Relaxed crystal structures

Ge2S3 (C2/m), relaxed in r2SCAN+rVV10:
{"group": "C2/m", "cell": {"a": 7.797, "b": 11.32, "c": 5.901, "beta": 95.65}, "sites": [["Ge", "8j", 0.1447, 0.3532, 0.9362], ["S", "8j", 0.3341, 0.3191, 0.2422], ["S", "4i", 0.2854, 0, 0.2876]]}
